Relaxed structures: P63/mmc Sr(0001) on P63/mmc Re(0001)

3 cells of Sr(0001) on 7 of Re(0001), with [01-10] along [5-4-10]; the film is strained by −1.7% and −1.7% in the plane and +0.3% along its normal. The learned potential PET-MAD placed the film on the substrate, for up to three pairs of terminations. DFT then relaxed up to 6 Å on each side of the interface, with the rest of the substrate held and the rest of the film rigid, and the same atoms of each slab alone.

The interface (Re42Sr12), relaxed in r2SCAN+rVV10:
54
Lattice="-1.3755 7.1473 0 -5.502 -4.7649 0 0 0 38.4" pbc="T T F"
Re -5.502 -3.176 6.99
Re -4.127 -0.793 6.99
Re -1.376 -0.793 6.99
Re -5.502 1.589 6.99
Re -2.751 1.589 6.99
Re -4.127 3.972 6.99
Re -1.376 3.972 6.99
Re -5.502 -1.588 9.108
Re -2.751 -1.588 9.108
Re -4.127 0.795 9.108
Re -1.375 0.795 9.108
Re -5.502 3.177 9.108
Re -2.751 3.177 9.108
Re -1.375 5.56 9.108
Re -5.502 -3.177 11.37
Re -4.127 -0.794 11.37
Re -1.375 -0.794 11.37
Re -5.502 1.588 11.37
Re -2.751 1.588 11.37
Re -4.127 3.971 11.37
Re -1.375 3.971 11.37
Re -5.505 -1.59 13.521
Re -2.749 -1.589 13.521
Re -4.126 0.792 13.525
Re -1.375 0.791 13.523
Re -5.503 3.177 13.522
Re -2.755 3.176 13.521
Re -1.376 5.555 13.522
Re -4.133 -0.81 15.832
Re -5.529 1.595 15.831
Re -2.748 1.602 15.833
Re -5.512 -3.174 15.864
Re -1.389 -0.795 15.856
Re -4.132 3.972 15.854
Re -1.387 3.977 15.855
Re -4.14 0.797 17.868
Re -5.534 -1.567 17.957
Re -2.798 -1.588 17.964
Re -1.392 0.766 17.956
Re -2.738 3.145 17.961
Re -5.478 3.187 17.951
Re -1.371 5.595 17.962
Sr -5.499 -3.199 20.802
Sr -4.119 0.769 20.795
Sr -2.745 4.745 20.787
Sr -3.668 -1.606 24.442
Sr -6.414 1.567 24.443
Sr -2.296 2.359 24.441
Sr -5.519 -3.189 28.018
Sr -4.143 0.781 28.018
Sr -2.768 4.752 28.018
Sr -3.68 -1.604 31.481
Sr -6.431 1.572 31.481
Sr -2.305 2.366 31.481

The strained slab of P63/mmc Sr(0001) alone (Sr12), relaxed in r2SCAN+rVV10:
12
Lattice="-1.3755 7.1473 0 -5.502 -4.7649 0 0 0 24" pbc="T T F"
Sr -5.496 -3.191 6.774
Sr -4.12 0.78 6.774
Sr -2.745 4.751 6.774
Sr -3.669 -1.618 10.238
Sr -6.42 1.558 10.238
Sr -2.294 2.352 10.238
Sr -5.505 -3.192 13.763
Sr -4.13 0.779 13.763
Sr -2.754 4.75 13.763
Sr -3.667 -1.607 17.226
Sr -6.418 1.57 17.226
Sr -2.291 2.364 17.226
